Relaxed point defects in LaAl3O6 (C2/c)

Each is one defect in a periodic cell, named by the atoms that it adds and removes. Nearby atoms may have rearranged, and its site needn't be the most stable one. Unless it was free, the lattice is the bulk crystal's, which may come from another functional.

V in place of one Al atom (Al23La8O48V, charge +2), loosely relaxed in r2SCAN:
80
Lattice="-10.7848 0 0.0197 -3.0137 8.8877 5.4524 3.0137 8.8877 -5.4524" pbc="T T T"
O -4.375 8.253 -5.041
O -7.144 8.136 -4.456
Al -0.708 8.335 -4.535
La 1.975 10.371 -4.198
Al -8.506 7.116 -4.047
O 0.885 8.158 -3.78
Al -5.556 8.335 -3.671
O -1.717 8.212 -3.021
O -4.988 6.879 -2.876
O 0.448 11.46 -2.814
O -2.773 10.781 -2.631
O -8.355 6.35 -2.514
O -0.615 5.131 -2.364
O -5.869 9.468 -2.341
Al -7.578 4.994 -1.788
Al -2.151 9.412 -1.769
O -8.622 9.626 -1.775
O -3.313 5.126 -1.69
Al -7.632 13.988 -1.686
O -3.288 13.975 -1.741
La 0.551 7.352 -1.458
La -4.68 2.833 -1.416
Al -4.676 14.996 -1.387
Al -4.685 6.164 -1.347
Al -9.98 10.637 -1.325
La -4.466 11.608 -1.199
Al -7.041 9.413 -0.972
O -0.591 9.631 -0.982
O -6.05 14.001 -0.96
Al -1.727 4.979 -0.926
O -6.114 5.248 -0.873
Al -1.706 13.811 -0.95
O -3.254 0.668 -0.303
O -8.807 4.9 -0.332
O -3.272 9.573 -0.347
O -8.793 14.01 -0.35
O -6.425 10.848 -0.169
O -6.456 1.928 -0.14
O -1.095 6.371 -0.081
O -1.061 15.17 -0.077
O -4.288 7.032 0.082
O -4.379 15.875 0.062
O -9.712 11.436 0.161
O -9.706 2.384 0.261
O -2.109 12.642 0.343
O -2.041 3.79 0.367
O -7.376 8.298 0.384
Al -3.658 8.403 0.937
O -4.766 3.747 0.967
V -9.127 3.842 0.988
O -10.115 8.172 0.952
Al -9.1 12.854 0.959
O -4.747 12.584 1.051
Al -6.083 2.681 1.347
Al -6.18 11.621 1.342
Al -11.515 7.225 1.389
La -11.494 10.55 1.391
La -6.118 14.945 1.417
La -5.979 6.2 1.461
O -2.102 8.257 1.737
O -7.526 12.661 1.718
O -7.597 3.587 1.761
Al -3.197 3.943 1.764
Al -8.547 8.346 1.754
Al -3.179 12.84 1.818
O -10.261 4.068 2.262
O -4.788 8.246 2.374
O -10.183 12.738 2.401
O -7.95 6.899 2.56
O -2.43 11.551 2.722
O -5.929 10.757 2.807
O -11.249 6.463 2.903
O -3.634 5.118 3.042
O -8.922 9.466 3.103
Al -5.235 9.415 3.648
O -11.623 9.592 3.756
La -2.348 7.241 4.058
Al -13.006 10.556 4.105
O -3.644 9.62 4.404
Al -10.046 9.359 4.517

V in place of one Al atom (Al23La8O48V, atomic moments summing to 1.8 μB), loosely relaxed in r2SCAN:
80
Lattice="-10.7848 0 0.0197 -3.0137 8.8877 5.4524 3.0137 8.8877 -5.4524" pbc="T T T"
Al -0.724 8.346 -4.496
O -7.137 8.221 -4.446
Al 2.256 7.217 -4.116
La 2.247 10.543 -4.103
O 0.845 8.16 -3.705
Al -5.564 8.376 -3.658
O -1.863 8.26 -3.094
O 0.414 11.374 -2.867
O -7.383 12.54 -2.905
O -4.929 6.976 -2.839
O -8.18 6.392 -2.639
O -2.827 10.809 -2.587
O -0.501 5.037 -2.357
O -5.922 9.519 -2.338
Al -7.55 5.002 -1.808
O -3.214 5.167 -1.764
Al -2.202 9.399 -1.769
O -8.639 9.598 -1.725
Al -7.643 13.814 -1.694
O -3.22 14.069 -1.75
Al -4.602 6.152 -1.368
Al 0.746 10.585 -1.378
Al -4.636 15.016 -1.366
La -4.624 2.805 -1.33
La -9.978 7.238 -1.337
La -4.621 11.653 -1.322
Al -1.651 4.955 -0.965
O -5.991 5.158 -0.995
O -0.63 9.577 -0.983
Al -1.654 13.871 -0.959
O -6.026 14.01 -1.007
Al -7.07 9.412 -0.936
O -3.351 0.601 -0.36
O -8.675 5.192 -0.414
O -3.318 9.515 -0.341
O -8.714 14.007 -0.257
O -6.435 1.926 -0.081
O -1.013 6.346 -0.124
O -6.42 10.78 -0.073
O -1.036 15.289 -0.147
O -9.873 2.608 0.059
O -4.314 6.966 0.115
O -9.741 11.433 0.106
O -4.37 15.835 0.121
O -2.071 3.823 0.354
O -7.467 8.253 0.363
O -2.042 12.731 0.353
O -7.472 17.147 0.354
O -4.753 3.757 1.004
V -9.181 4.06 1.031
O -10.154 8.167 1.027
Al -3.703 8.363 0.962
O -4.755 12.622 0.991
Al -9.107 12.797 0.987
La -6.183 14.967 1.341
Al -6.123 2.749 1.393
La -6.126 6.119 1.361
Al -11.535 7.153 1.386
La -11.522 10.514 1.368
Al -6.133 11.621 1.395
O -7.504 3.761 1.803
Al -3.175 3.926 1.784
O -2.138 8.149 1.757
Al -8.578 8.366 1.796
O -7.537 12.593 1.769
Al -3.171 12.803 1.761
O -4.87 8.26 2.344
O -10.237 12.686 2.385
O -2.59 11.348 2.532
O -7.955 6.958 2.612
O -11.24 6.301 2.852
O -5.836 10.817 2.881
O -3.517 5.071 3.1
O -8.959 9.521 3.102
Al -5.236 9.387 3.68
O -11.659 9.637 3.743
Al -2.307 10.593 4.047
La -12.998 7.263 4.132
O -3.66 9.561 4.448
Al -10.085 9.431 4.52

V in place of one Al atom (Al23La8O48V, charge -2, atomic moments summing to 3.1 μB), loosely relaxed in r2SCAN:
80
Lattice="-10.7848 0 0.0197 -3.0137 8.8877 5.4524 3.0137 8.8877 -5.4524" pbc="T T T"
Al -0.68 8.375 -4.462
O -7.069 8.222 -4.418
Al -8.497 7.28 -4.106
La -8.526 10.697 -4.052
O 0.875 8.182 -3.673
Al -5.488 8.355 -3.638
O -1.817 8.3 -3.073
O -4.691 7.025 -2.796
O 0.41 11.404 -2.786
O -8.101 6.383 -2.704
O -0.559 5.103 -2.616
O -3.018 10.741 -2.567
O -7.304 12.335 -2.628
O -5.952 9.413 -2.268
O -0.404 14.019 -2.284
Al -7.452 4.984 -1.882
O -3.185 14.177 -1.803
O -3.054 5.115 -1.677
Al -2.259 9.403 -1.728
O -8.674 9.526 -1.727
Al -7.617 13.775 -1.636
La -4.971 11.683 -1.534
Al -4.447 6.141 -1.323
La -9.913 7.124 -1.342
Al -10.037 10.542 -1.325
Al -4.602 15.075 -1.344
La -4.376 2.927 -1.145
O -5.851 5.105 -1.133
Al -1.635 14.006 -0.992
O -6.008 14.093 -0.965
Al -1.383 4.642 -0.938
Al -7.128 9.34 -0.913
O -0.688 9.641 -0.936
O -0.043 3.357 -0.574
O -8.499 5.168 -0.476
O -3.341 0.606 -0.351
O -3.352 9.317 -0.34
O -8.702 13.96 -0.223
O -1.032 15.452 -0.202
O -6.288 1.971 -0.089
O -0.886 6.125 -0.118
O -6.492 10.662 0.013
O -4.35 6.827 0.243
O -9.627 11.321 0.156
O -4.269 15.84 0.159
O -7.57 8.161 0.34
O -1.944 12.854 0.298
O -7.512 17.246 0.298
O -2.318 3.747 0.394
V -9.321 3.839 0.853
O -4.757 12.548 0.853
O -10.201 8.07 0.968
Al -3.708 8.262 1.018
Al -9.03 12.729 1.004
O -4.837 3.805 1.174
La -6.383 6 1.237
Al -0.753 7.011 1.342
Al -6.199 2.761 1.439
Al -6.094 11.556 1.414
La -11.428 10.472 1.46
La -5.906 14.869 1.489
Al -3.154 12.794 1.575
O -7.51 3.845 1.797
O -2.102 8.05 1.784
Al -8.672 8.351 1.785
O -7.466 12.573 1.823
Al -3.242 3.949 1.892
O -2.665 11.279 2.298
O -10.233 12.661 2.323
O -4.849 8.298 2.386
O -7.953 7.078 2.691
O -11.227 6.212 2.854
O -5.718 10.864 2.942
O -9.219 9.541 2.986
Al -5.189 9.385 3.72
O -11.752 9.996 3.898
Al -2.513 10.852 3.962
La -12.913 7.332 4.18
Al -10.149 9.592 4.531
O -3.619 9.596 4.496

V in place of one Al atom (Al23La8O48V, charge -4, atomic moments summing to 3.1 μB), loosely relaxed in r2SCAN:
80
Lattice="-10.7848 0 0.0197 -3.0137 8.8877 5.4524 3.0137 8.8877 -5.4524" pbc="T T T"
Al -0.658 8.423 -4.448
O -7.136 8.066 -4.289
Al 2.209 7.11 -4.103
La -8.481 10.794 -4.125
O 0.835 8.06 -3.613
Al -5.537 8.32 -3.621
O -1.849 8.382 -3.095
O 0.358 11.321 -2.869
O -8.346 6.045 -2.752
O -4.711 6.994 -2.807
O -0.683 5.117 -2.647
O -2.99 10.83 -2.46
O -7.393 12.298 -2.463
O -0.445 13.924 -2.268
O -5.938 9.4 -2.25
Al -7.659 4.678 -1.789
O -8.651 9.51 -1.762
O -3.246 14.168 -1.798
Al -2.245 9.435 -1.704
O -3.125 5.133 -1.625
La -5.054 11.746 -1.596
Al -7.642 13.805 -1.602
Al 0.777 10.542 -1.406
Al -4.574 6.094 -1.332
La -9.834 7.169 -1.254
Al -4.63 15.115 -1.335
La -4.456 2.877 -1.199
O -5.952 5.018 -1.176
Al -1.671 14.018 -1.01
Al -1.419 4.682 -0.922
Al -7.123 9.379 -0.904
O -0.659 9.665 -0.939
O -6.018 14.116 -0.94
O -0.108 3.433 -0.587
O -3.172 0.654 -0.295
O -3.316 9.281 -0.323
O -1.089 15.501 -0.276
O -8.443 5.554 -0.242
O -8.701 14.051 -0.193
O -0.878 6.184 -0.135
O -6.423 10.649 0.038
O -9.549 11.368 0.048
O -6.117 1.717 0.054
O -4.321 15.936 0.138
O -4.537 6.879 0.198
O -1.934 12.906 0.326
O -7.632 17.227 0.276
V -9.031 3.657 0.363
O -2.316 3.806 0.426
O -7.611 8.26 0.376
O -4.704 12.539 0.809
Al -3.761 8.235 1.01
Al -8.968 12.75 0.955
O -4.855 3.796 1.117
O -10.248 8.17 1.08
La -6.527 5.974 1.175
Al -0.771 7.03 1.359
La -11.396 10.574 1.401
Al -6.02 11.563 1.42
Al -6.154 2.702 1.462
Al -3.139 12.798 1.608
La -5.858 14.877 1.552
O -7.501 3.774 1.711
O -2.21 7.904 1.777
Al -8.675 8.419 1.829
O -7.397 12.592 1.769
Al -3.28 3.91 1.881
O -10.142 12.585 2.239
O -2.606 11.305 2.335
O -4.843 8.409 2.401
O -8.012 7.088 2.695
O -11.216 6.222 2.859
O -5.655 10.961 2.991
O -9.043 9.642 3.055
O -11.698 9.652 3.648
Al -5.04 9.496 3.755
Al -12.99 10.957 4.04
La -12.867 7.429 4.218
Al -10.151 9.577 4.525
O -3.45 9.686 4.503

V in place of one Al atom (Al23La8O48V, charge -3, atomic moments summing to 2.4 μB), loosely relaxed in r2SCAN:
80
Lattice="-10.7848 0 0.0197 -3.0137 8.8877 5.4524 3.0137 8.8877 -5.4524" pbc="T T T"
Al -0.669 8.423 -4.477
O -7.124 8.061 -4.322
Al 2.207 7.13 -4.129
La -8.475 10.77 -4.051
O 0.844 8.109 -3.654
Al -5.529 8.302 -3.633
O -1.839 8.366 -3.1
O -8.364 6.085 -2.762
O -4.706 7.004 -2.786
O 0.359 11.335 -2.845
O -0.658 5.124 -2.606
O -3.001 10.823 -2.485
O -7.413 12.273 -2.429
O -5.954 9.431 -2.305
O -0.473 13.945 -2.301
Al -7.629 4.753 -1.822
O -3.278 14.108 -1.816
Al -2.252 9.435 -1.718
O -8.659 9.503 -1.737
O -3.124 5.121 -1.633
La -5.034 11.756 -1.571
Al -7.667 13.787 -1.584
Al -10.015 10.542 -1.365
Al -4.552 6.102 -1.317
La -9.942 7.207 -1.334
Al -4.644 15.092 -1.343
La -4.453 2.866 -1.205
O -5.959 5.063 -1.154
O -0.658 9.627 -0.955
Al -1.687 14.004 -1.021
Al -1.437 4.687 -0.904
Al -7.106 9.376 -0.916
O -6.037 14.107 -0.934
O -0.045 3.481 -0.5
O -3.202 0.663 -0.318
O -8.471 5.58 -0.264
O -3.312 9.312 -0.318
O -1.113 15.497 -0.291
O -8.735 14.024 -0.18
O -0.909 6.186 -0.121
O -6.149 1.725 0.011
O -6.402 10.656 0.021
O -9.585 11.337 0.092
O -4.316 15.921 0.122
O -4.481 6.877 0.22
V -9.06 3.84 0.318
O -1.945 12.9 0.323
O -7.594 17.188 0.282
O -2.332 3.761 0.407
O -7.528 8.249 0.381
O -4.706 12.558 0.838
O -10.208 8.139 1.041
Al -3.72 8.253 1.02
Al -8.996 12.729 0.979
O -4.887 3.792 1.12
La -6.46 5.986 1.192
Al -6.179 2.679 1.433
Al -11.526 7.029 1.387
La -11.431 10.518 1.408
Al -6.024 11.564 1.418
La -5.878 14.885 1.538
O -7.604 3.674 1.625
Al -3.131 12.814 1.625
O -2.139 7.985 1.771
Al -8.638 8.386 1.796
O -7.416 12.571 1.78
Al -3.296 3.901 1.87
O -10.16 12.572 2.283
O -4.772 8.389 2.441
O -2.575 11.35 2.394
O -8 7.038 2.663
O -11.23 6.214 2.872
O -9.019 9.576 3.045
O -5.647 10.949 2.979
O -11.668 9.717 3.715
Al -5.028 9.503 3.767
Al -12.973 10.975 4.09
La -12.902 7.419 4.196
Al -10.099 9.5 4.509
O -3.453 9.735 4.545

V in place of one Al atom (Al23La8O48V, charge -1, atomic moments summing to 2.5 μB), loosely relaxed in r2SCAN:
80
Lattice="-10.7848 0 0.0197 -3.0137 8.8877 5.4524 3.0137 8.8877 -5.4524" pbc="T T T"
Al -0.714 8.311 -4.474
O -7.1 8.281 -4.378
Al -8.489 7.271 -4.063
La 2.11 10.637 -4.141
O 0.845 8.142 -3.676
Al -5.504 8.375 -3.616
O -1.841 8.227 -3.072
O -7.506 12.468 -2.915
O -4.753 7.004 -2.811
O 0.316 11.35 -2.812
O -8.104 6.407 -2.636
O -2.855 10.749 -2.577
O -0.442 5.107 -2.502
O -5.857 9.484 -2.268
O -0.38 14.004 -2.285
Al -7.456 4.981 -1.862
O -8.625 9.602 -1.785
O -3.152 14.202 -1.844
O -3.034 5.114 -1.725
Al -2.199 9.363 -1.743
Al -7.619 13.768 -1.698
La -9.991 7.11 -1.361
Al 0.745 10.525 -1.362
Al -4.617 15.031 -1.396
Al -4.432 6.129 -1.348
La -4.643 11.62 -1.317
La -4.403 2.919 -1.134
O -5.85 5.112 -1.118
O -5.975 13.967 -1.057
Al -1.617 14.008 -0.999
Al -1.39 4.635 -0.911
Al -7.088 9.416 -0.948
O -0.634 9.536 -0.943
O -0.01 3.312 -0.474
O -8.5 5.081 -0.439
O -3.328 0.563 -0.338
O -3.321 9.418 -0.332
O -8.631 13.946 -0.223
O -0.975 15.403 -0.153
O -6.305 1.957 -0.07
O -0.902 6.08 -0.032
O -6.455 10.771 -0.047
O -9.673 11.34 0.132
O -4.346 15.806 0.121
O -4.294 6.88 0.185
O -2.053 12.838 0.246
O -7.508 8.262 0.348
O -7.543 17.225 0.298
O -2.375 3.693 0.359
V -9.294 3.91 0.945
O -10.169 8.056 0.946
Al -3.676 8.297 1.003
O -4.781 12.611 0.984
Al -9.057 12.732 0.994
O -4.881 3.866 1.167
La -6.29 6.076 1.239
Al -6.191 2.759 1.449
Al -11.516 7.035 1.398
Al -6.135 11.579 1.429
La -6.059 14.873 1.375
La -11.423 10.445 1.468
Al -3.144 12.843 1.637
O -2.078 8.101 1.785
Al -8.649 8.363 1.765
O -7.575 3.721 1.884
Al -3.276 3.935 1.885
O -7.517 12.56 1.853
O -2.652 11.305 2.31
O -10.269 12.684 2.307
O -4.852 8.26 2.354
O -7.949 7.056 2.646
O -11.185 6.319 2.927
O -5.785 10.808 2.922
O -9.237 9.526 2.984
Al -5.221 9.345 3.694
O -11.76 10.029 3.952
Al -2.53 10.857 3.961
La -12.892 7.374 4.215
O -3.641 9.586 4.449
Al -10.149 9.576 4.536

V in place of one Al atom (Al23La8O48V, charge +1, atomic moments summing to 0.9 μB), loosely relaxed in r2SCAN:
80
Lattice="-10.7848 0 0.0197 -3.0137 8.8877 5.4524 3.0137 8.8877 -5.4524" pbc="T T T"
O -4.381 8.269 -5.058
O -7.122 8.157 -4.466
Al -0.698 8.371 -4.522
La 2.083 10.439 -4.163
Al -8.5 7.156 -4.074
O 0.891 8.18 -3.769
Al -5.545 8.351 -3.676
O -1.738 8.237 -3.033
O -7.234 12.711 -2.997
O -4.942 6.922 -2.865
O 0.45 11.448 -2.817
O -8.294 6.367 -2.566
O -2.817 10.787 -2.645
O -0.603 5.103 -2.396
O -5.892 9.482 -2.346
Al -7.582 4.99 -1.786
Al -2.173 9.428 -1.771
O -8.634 9.609 -1.759
O -3.285 5.13 -1.699
Al -7.635 13.903 -1.688
O -3.273 14.018 -1.708
La -4.671 2.824 -1.401
Al -4.66 6.163 -1.353
La 0.637 7.318 -1.444
Al -4.667 15.025 -1.366
Al -9.993 10.624 -1.328
La -4.568 11.639 -1.302
Al -7.055 9.407 -0.965
O -0.607 9.626 -0.984
Al -1.698 4.964 -0.946
O -6.074 5.224 -0.916
Al -1.687 13.836 -0.948
O -6.056 14.054 -0.939
O -8.782 4.983 -0.396
O -3.299 9.567 -0.352
O -3.284 0.677 -0.325
O -8.795 13.996 -0.338
O -6.444 10.833 -0.152
O -6.466 1.95 -0.143
O -1.06 6.361 -0.119
O -1.049 15.222 -0.112
O -4.3 7.014 0.093
O -4.363 15.895 0.085
O -9.801 2.473 0.181
O -9.703 11.417 0.16
O -2.028 3.806 0.371
O -7.403 8.282 0.373
O -2.052 12.676 0.355
Al -3.678 8.399 0.939
O -4.745 3.736 0.962
V -9.161 3.941 1.006
O -10.124 8.159 0.965
O -4.736 12.584 0.997
Al -9.099 12.837 0.969
Al -6.119 2.731 1.342
Al -6.158 11.624 1.342
La -6.024 6.146 1.442
Al -11.519 7.19 1.372
La -11.506 10.539 1.39
La -6.1 14.968 1.418
O -2.111 8.211 1.725
O -7.516 12.655 1.722
O -7.518 3.746 1.76
Al -3.185 3.936 1.765
Al -8.554 8.348 1.76
Al -3.173 12.814 1.781
O -4.81 8.25 2.365
O -10.189 12.718 2.401
O -7.943 6.925 2.581
O -2.493 11.469 2.655
O -5.9 10.776 2.814
O -11.254 6.364 2.853
O -3.623 5.11 3.04
O -8.941 9.482 3.093
Al -5.232 9.413 3.656
O -11.641 9.592 3.747
La -2.304 7.242 4.059
Al -13.034 10.567 4.102
O -3.649 9.588 4.421
Al -10.061 9.391 4.514

V in place of one Al atom (Al23La8O48V, charge +2), relaxed in HSE06:
80
Lattice="-10.7848 0 0.0197 -3.0137 8.8877 5.4524 3.0137 8.8877 -5.4524" pbc="T T T"
O -4.384 8.262 -5.047
O -7.148 8.13 -4.458
Al -0.709 8.326 -4.531
La 1.973 10.355 -4.204
Al -8.509 7.112 -4.045
O 0.883 8.152 -3.773
Al -5.559 8.33 -3.673
O -1.718 8.216 -3.019
O -4.972 6.881 -2.881
O 0.461 11.459 -2.818
O -2.784 10.781 -2.629
O -8.369 6.345 -2.511
O -0.621 5.122 -2.366
O -5.875 9.456 -2.341
Al -7.573 5 -1.788
Al -2.151 9.417 -1.772
O -8.626 9.63 -1.78
O -3.31 5.131 -1.69
Al -7.624 14.003 -1.684
O -3.284 13.985 -1.744
La 0.551 7.359 -1.456
La -4.683 2.827 -1.419
Al -4.673 14.998 -1.381
Al -4.682 6.17 -1.35
Al -9.982 10.638 -1.326
La -4.462 11.607 -1.194
Al -7.046 9.418 -0.974
O -0.593 9.633 -0.983
Al -1.705 13.822 -0.951
O -6.049 14.01 -0.952
Al -1.725 4.985 -0.923
O -6.11 5.257 -0.871
O -8.789 13.996 -0.354
O -3.243 0.653 -0.297
O -8.801 4.876 -0.321
O -3.271 9.57 -0.347
O -6.415 10.848 -0.173
O -6.441 1.931 -0.144
O -1.08 6.372 -0.083
O -1.049 15.178 -0.084
O -4.299 7.036 0.081
O -4.388 15.867 0.074
O -9.725 11.433 0.165
O -9.719 2.386 0.265
O -2.112 12.656 0.341
O -2.049 3.795 0.364
O -7.382 8.31 0.384
Al -3.659 8.401 0.935
O -4.765 3.739 0.963
V -9.122 3.826 0.987
O -10.116 8.168 0.95
Al -9.096 12.846 0.958
O -4.741 12.572 1.053
Al -6.084 2.679 1.347
Al -6.178 11.616 1.34
Al -11.517 7.226 1.39
La -11.501 10.545 1.397
La -6.122 14.948 1.419
La -5.98 6.209 1.461
O -2.108 8.249 1.739
O -7.522 12.657 1.721
O -7.607 3.575 1.759
Al -3.199 3.938 1.764
Al -8.547 8.341 1.756
Al -3.176 12.832 1.821
O -10.237 4.102 2.245
O -4.788 8.253 2.373
O -10.173 12.745 2.404
O -7.933 6.905 2.565
O -2.42 11.544 2.718
O -5.947 10.757 2.81
O -11.26 6.468 2.908
O -3.637 5.115 3.038
O -8.933 9.462 3.097
Al -5.24 9.421 3.646
O -11.624 9.596 3.753
La -2.342 7.246 4.062
Al -13.008 10.556 4.106
O -3.65 9.626 4.401
Al -10.047 9.368 4.517

V in place of one Al atom (Al23La8O48V, charge +1, atomic moments summing to 0.9 μB), loosely relaxed in HSE06:
80
Lattice="-10.7848 0 0.0197 -3.0137 8.8877 5.4524 3.0137 8.8877 -5.4524" pbc="T T T"
O -4.393 8.273 -5.057
O -7.126 8.15 -4.461
Al -0.695 8.367 -4.526
La 2.094 10.438 -4.164
Al -8.505 7.153 -4.071
O 0.892 8.181 -3.764
Al -5.55 8.351 -3.671
O -1.732 8.241 -3.036
O -7.225 12.737 -3.018
O -4.93 6.929 -2.862
O 0.464 11.448 -2.822
O -8.304 6.366 -2.56
O -2.822 10.785 -2.641
O -0.605 5.096 -2.391
O -5.904 9.479 -2.344
Al -7.578 4.994 -1.787
Al -2.169 9.428 -1.776
O -8.637 9.613 -1.757
O -3.284 5.137 -1.702
Al -7.628 13.912 -1.696
O -3.272 14.023 -1.712
La -4.666 2.82 -1.403
Al -4.658 6.167 -1.351
La 0.638 7.319 -1.443
Al -4.666 15.027 -1.365
Al -9.995 10.629 -1.33
La -4.568 11.633 -1.299
Al -7.061 9.41 -0.959
O -0.607 9.631 -0.983
Al -1.699 4.967 -0.944
O -6.073 5.231 -0.913
Al -1.691 13.84 -0.943
O -6.056 14.058 -0.939
O -8.774 4.975 -0.388
O -3.296 9.557 -0.359
O -3.283 0.667 -0.33
O -8.785 13.99 -0.343
O -6.434 10.83 -0.152
O -6.449 1.943 -0.145
O -1.052 6.364 -0.124
O -1.039 15.222 -0.113
O -4.306 7.014 0.098
O -4.373 15.892 0.09
O -9.796 2.467 0.183
O -9.718 11.421 0.16
O -2.033 3.814 0.373
O -7.414 8.288 0.375
O -2.056 12.684 0.36
Al -3.678 8.398 0.937
O -4.745 3.727 0.961
V -9.155 3.932 1
O -10.128 8.156 0.963
O -4.736 12.579 0.993
Al -9.096 12.835 0.965
Al -6.117 2.723 1.342
Al -6.157 11.621 1.343
La -6.023 6.151 1.443
Al -11.523 7.188 1.371
La -11.51 10.538 1.397
La -6.1 14.969 1.41
O -2.114 8.206 1.725
O -7.516 12.65 1.724
O -7.523 3.724 1.759
Al -3.187 3.934 1.768
Al -8.56 8.342 1.764
Al -3.177 12.812 1.785
O -4.813 8.258 2.359
O -10.183 12.728 2.397
O -7.935 6.922 2.578
O -2.489 11.465 2.648
O -5.905 10.781 2.82
O -11.268 6.368 2.856
O -3.628 5.101 3.045
O -8.949 9.474 3.093
Al -5.23 9.417 3.653
O -11.641 9.595 3.743
La -2.3 7.246 4.062
Al -13.035 10.568 4.101
O -3.651 9.594 4.425
Al -10.065 9.392 4.516

V in place of one Al atom (Al23La8O48V, atomic moments summing to 1.8 μB), loosely relaxed in HSE06:
80
Lattice="-10.7848 0 0.0197 -3.0137 8.8877 5.4524 3.0137 8.8877 -5.4524" pbc="T T T"
Al -0.718 8.35 -4.498
O -7.137 8.215 -4.449
Al 2.258 7.211 -4.114
La 2.237 10.536 -4.097
O 0.85 8.159 -3.706
Al -5.569 8.375 -3.655
O -1.851 8.267 -3.093
O 0.421 11.378 -2.867
O -7.367 12.56 -2.923
O -4.921 6.978 -2.841
O -8.185 6.393 -2.633
O -2.838 10.806 -2.587
O -0.508 5.034 -2.352
O -5.928 9.513 -2.335
Al -7.548 5.005 -1.808
O -3.213 5.177 -1.763
Al -2.198 9.404 -1.772
O -8.641 9.606 -1.723
Al -7.637 13.82 -1.703
O -3.223 14.08 -1.749
Al -4.605 6.157 -1.367
Al 0.745 10.592 -1.376
Al -4.64 15.025 -1.366
La -4.626 2.801 -1.335
La -9.974 7.237 -1.34
La -4.624 11.656 -1.321
Al -1.653 4.959 -0.96
O -5.991 5.16 -0.991
O -0.631 9.588 -0.976
Al -1.661 13.873 -0.955
O -6.027 14.019 -1
Al -7.073 9.417 -0.933
O -3.34 0.605 -0.358
O -8.672 5.186 -0.409
O -3.313 9.507 -0.345
O -8.71 13.998 -0.267
O -6.428 1.924 -0.089
O -0.995 6.34 -0.12
O -6.413 10.785 -0.08
O -1.023 15.28 -0.144
O -9.858 2.577 0.074
O -4.325 6.968 0.117
O -9.756 11.434 0.114
O -4.385 15.85 0.119
O -2.075 3.827 0.354
O -7.473 8.263 0.366
O -2.052 12.732 0.354
O -7.475 17.153 0.362
O -4.752 3.746 0.997
V -9.177 4.041 1.018
O -10.156 8.17 1.024
Al -3.704 8.362 0.959
O -4.756 12.62 0.993
Al -9.107 12.797 0.984
La -6.18 14.971 1.336
Al -6.125 2.742 1.389
La -6.127 6.118 1.362
Al -11.534 7.154 1.389
La -11.528 10.519 1.375
Al -6.137 11.62 1.392
O -7.505 3.747 1.804
Al -3.179 3.922 1.784
O -2.14 8.143 1.755
Al -8.582 8.362 1.797
O -7.54 12.592 1.771
Al -3.175 12.802 1.767
O -4.868 8.267 2.341
O -10.233 12.694 2.383
O -2.575 11.357 2.541
O -7.95 6.953 2.603
O -11.249 6.31 2.859
O -5.849 10.815 2.878
O -3.53 5.063 3.1
O -8.961 9.511 3.107
Al -5.233 9.392 3.675
O -11.654 9.629 3.734
Al -2.297 10.585 4.048
La -13.001 7.256 4.132
O -3.656 9.562 4.445
Al -10.086 9.427 4.523

V in place of one Al atom (Al23La8O48V, charge -1, atomic moments summing to 2.5 μB), loosely relaxed in HSE06:
80
Lattice="-10.7848 0 0.0197 -3.0137 8.8877 5.4524 3.0137 8.8877 -5.4524" pbc="T T T"
Al -0.707 8.313 -4.48
O -7.094 8.277 -4.389
Al -8.484 7.275 -4.069
La 2.116 10.646 -4.135
O 0.849 8.142 -3.678
Al -5.504 8.373 -3.613
O -1.835 8.234 -3.083
O -7.502 12.46 -2.917
O -4.734 7.009 -2.815
O 0.315 11.335 -2.819
O -8.104 6.418 -2.638
O -2.87 10.741 -2.58
O -0.442 5.095 -2.501
O -5.864 9.481 -2.267
O -0.385 13.993 -2.28
Al -7.452 4.992 -1.865
O -3.151 14.223 -1.852
O -8.632 9.609 -1.783
O -3.031 5.112 -1.72
Al -2.199 9.361 -1.748
Al -7.618 13.765 -1.703
La -9.983 7.097 -1.354
Al 0.736 10.526 -1.355
Al -4.62 15.036 -1.4
Al -4.428 6.131 -1.349
La -4.65 11.615 -1.326
La -4.392 2.939 -1.139
O -5.844 5.111 -1.119
O -5.974 13.971 -1.055
Al -1.624 14.014 -0.998
Al -1.381 4.633 -0.903
Al -7.096 9.419 -0.947
O -0.643 9.545 -0.933
O 0.004 3.301 -0.456
O -8.485 5.113 -0.434
O -3.318 0.564 -0.34
O -3.324 9.403 -0.344
O -8.632 13.941 -0.228
O -0.966 15.407 -0.159
O -6.285 1.952 -0.076
O -6.446 10.77 -0.052
O -0.875 6.074 -0.031
O -9.689 11.34 0.139
O -4.359 15.814 0.12
O -4.313 6.882 0.187
O -2.07 12.848 0.241
O -7.544 17.232 0.304
O -2.37 3.686 0.367
O -7.518 8.269 0.351
O -10.175 8.059 0.946
V -9.298 3.953 0.955
Al -3.675 8.294 0.998
O -4.785 12.607 0.978
Al -9.06 12.732 0.993
O -4.88 3.858 1.165
La -6.299 6.07 1.23
Al -6.196 2.755 1.444
Al -11.516 7.032 1.398
Al -6.137 11.576 1.43
La -6.056 14.855 1.396
La -11.411 10.44 1.484
Al -3.148 12.829 1.638
O -2.079 8.094 1.79
Al -8.657 8.362 1.766
O -7.58 3.714 1.882
Al -3.278 3.928 1.891
O -7.52 12.554 1.851
O -2.644 11.293 2.306
O -10.271 12.691 2.305
O -4.846 8.27 2.351
O -7.948 7.058 2.641
O -11.195 6.317 2.929
O -5.796 10.805 2.924
O -9.256 9.516 2.986
Al -5.212 9.349 3.69
O -11.759 10.032 3.953
Al -2.527 10.854 3.96
La -12.889 7.364 4.215
Al -10.154 9.579 4.544
O -3.638 9.59 4.459
